Relaxed surfaces of Ra3Ti2ZrFe2Ge2N6 (P4/nmm)

Miller indices refer to the conventional cell with roughly a = 4.1 Å, c = 32.1 Å. A slab's termination, or an adsorbate's site, needn't be the most stable one. Unless it was free, the lattice is the bulk crystal's, which may come from another functional.

A (001) slab (4 Fe, 4 Ge, 12 N, 6 Ra, 4 Ti and 2 Zr atoms), relaxed in r2SCAN:
32
Lattice="4.0889 0 0 0 4.0889 0 0 0 45.2155" pbc="T T F"
Ra 1.022 1.022 7.902
N 3.067 3.067 8.263
Ti 3.067 3.067 10.049
N 3.067 1.022 10.668
N 1.022 3.067 10.668
Ti 1.022 1.022 11.283
N 1.022 1.022 13.112
Ra 3.067 3.067 13.353
Ge 1.022 1.022 15.108
Fe 3.067 1.022 16.465
Fe 1.022 3.067 16.465
Ge 3.067 3.067 17.826
Ra 1.022 1.022 19.504
N 3.067 3.067 19.827
Zr 3.067 3.067 21.833
N 3.067 1.022 22.608
N 1.022 3.067 22.608
Zr 1.022 1.022 23.383
N 1.022 1.022 25.388
Ra 3.067 3.067 25.712
Ge 1.022 1.022 27.39
Fe 3.067 1.022 28.75
Fe 1.022 3.067 28.75
Ge 3.067 3.067 30.108
Ra 1.022 1.022 31.862
N 3.067 3.067 32.103
Ti 3.067 3.067 33.932
N 3.067 1.022 34.547
N 1.022 3.067 34.547
Ti 1.022 1.022 35.166
N 1.022 1.022 36.953
Ra 3.067 3.067 37.314
